Relaxed point defects in ZnN6 (C2)

Each is one defect in a periodic cell, named by the atoms that it adds and removes. Nearby atoms may have rearranged, and its site needn't be the most stable one. Unless it was free, the lattice is the bulk crystal's, which may come from another functional.

N in place of one Zn atom (N61Zn9, charge +2, atomic moments summing to 0.7 μB), loosely relaxed in r2SCAN:
70
Lattice="-7.8713 0 -6.1227 5.4828 -8.4529 -0.1814 -8.5772 -2.8176 6.6668" pbc="T T T"
N -5.132 -4.518 -5.235
N -4.285 -1.698 -4.176
N -4.018 -7.542 -3.998
N -5.396 -4.635 -4.046
N -2.335 -4.663 -3.212
N -0.215 -7.55 -3.081
N -3.936 -1.722 -3.054
N -7.843 -1.728 -2.985
N -3.651 -7.652 -2.925
N -7.381 -7.485 -2.918
N -9.594 -4.784 -2.892
N -5.615 -4.722 -2.923
N -11.215 -1.936 -2.728
N -2.436 -4.498 -2.082
N -3.597 -1.635 -1.932
N -3.043 -7.453 -1.845
N -7.713 -7.401 -1.824
N -9.228 -4.613 -1.794
N -7.997 -1.818 -1.838
N 2.955 -7.319 -1
N -2.582 -4.324 -0.878
N -3.618 -7.982 -0.763
N -8.084 -7.29 -0.663
N -8.227 -1.826 -0.66
Zn 1.939 -5.649 -0.511
N -13.582 -4.545 -0.437
Zn -3.813 -2.775 -0.334
Zn -9.173 -5.672 -0.118
N -0.155 -8.666 0.017
N -0.035 -7.528 0.016
N 0.127 -6.314 0.006
Zn -14.671 -2.932 0.055
N 0.011 -0.958 0.067
Zn 3.677 -8.636 0.211
N -5.49 -4.828 0.242
N -5.52 -3.604 0.211
N 0.021 -2.158 0.215
N -2.98 -7.445 0.252
N -5.47 -5.972 0.275
N -10.936 -7.727 0.448
N -10.921 -6.505 0.378
Zn -1.248 -4.987 0.406
N -10.943 -3.37 0.395
N 0.043 -3.297 0.374
N -5.729 -9.493 0.459
N -10.968 -8.871 0.517
N -11.086 -2.22 0.501
Zn -7.466 -8.504 0.706
Zn -7.277 -2.817 0.747
Zn -12.656 -5.672 0.902
N -2.916 -1.663 1.077
N -8.335 -4.496 1.229
N -8.437 -10.177 1.251
N -3.493 -7.755 1.384
N -2.144 -4.899 2.134
N -3.141 -1.807 2.276
N -7.489 -7.446 2.367
N -8.592 -4.621 2.419
N -7.372 -1.726 2.369
N -8.627 -10.291 2.454
N -3.714 -7.813 2.489
N -1.546 -10.258 3.307
N -5.163 -10.374 3.352
N -7.008 -7.476 3.437
N -5.248 -4.7 3.365
N -8.81 -4.72 3.541
N -1.207 -10.213 4.431
N -5.371 -10.27 4.472
N -6.523 -7.398 4.505
N -5.459 -4.632 4.489

N in place of one Zn atom (N61Zn9, charge -2, atomic moments summing to 0.7 μB), loosely relaxed in r2SCAN:
70
Lattice="-7.8713 0 -6.1227 5.4828 -8.4529 -0.1814 -8.5772 -2.8176 6.6668" pbc="T T T"
N -5.161 -4.233 -5.302
N -5.204 -7.127 -4.636
N -5.304 -4.251 -4.093
N -5.357 -7.131 -3.48
N -7.655 -1.868 -3.12
N 0.095 -7.572 -3.036
N -1.883 -4.647 -3.021
N -3.76 -1.767 -3.023
N -8.054 -7.714 -2.914
N -5.408 -4.226 -2.946
N -9.239 -4.655 -2.845
N -11.448 -1.991 -2.835
N -2.805 -7.599 -2.668
N -7.813 -1.934 -1.971
N -2.222 -4.609 -1.924
N -3.359 -1.778 -1.918
N -8.054 -7.605 -1.773
N -8.77 -4.752 -1.771
N -2.753 -7.559 -1.563
N 2.898 -7.303 -1.16
N -2.607 -4.559 -0.768
N -8.054 -1.903 -0.797
N -8.089 -7.443 -0.562
N -13.702 -4.469 -0.472
Zn 1.887 -5.719 -0.29
Zn -3.696 -2.889 -0.326
Zn -9.108 -5.717 -0.097
N -0.004 -8.834 0
N -0.024 -7.687 0.021
N -0.023 -6.463 0.035
N -0.07 -3.216 0.005
N -0.086 -2.072 0.007
N -0.104 -0.846 0.005
N -5.689 -9.746 0.052
N -5.476 -6.034 0.143
Zn -14.806 -2.847 0.108
N -5.451 -4.891 0.194
Zn 3.632 -8.462 0.315
N -5.427 -3.664 0.257
N -10.962 -3.639 0.254
N -11.1 -2.475 0.263
N -10.847 -6.486 0.51
N -11.038 -8.842 0.618
N -10.947 -7.701 0.559
Zn -1.818 -5.756 0.644
Zn -7.235 -2.836 0.64
Zn -7.143 -8.646 0.711
Zn -12.468 -5.364 0.792
N -2.886 -1.701 1.039
N -8.214 -4.566 1.24
N -8.436 -10.185 1.275
N -2.866 -7.204 1.398
N -1.794 -4.47 2.198
N -3.243 -1.843 2.199
N -7.255 -7.553 2.347
N -7.43 -1.831 2.33
N -8.483 -4.645 2.425
N -8.487 -10.318 2.485
N -12.737 -4.478 2.549
N -3.169 -7.268 2.557
N -5.222 -10.349 3.194
N -1.659 -10.312 3.282
N -5.479 -4.697 3.32
N -6.989 -7.56 3.495
N -8.71 -4.689 3.551
N -3.488 -7.389 3.67
N -5.441 -10.234 4.32
N -1.373 -10.217 4.419
N -5.64 -4.589 4.451
N -6.744 -7.445 4.634
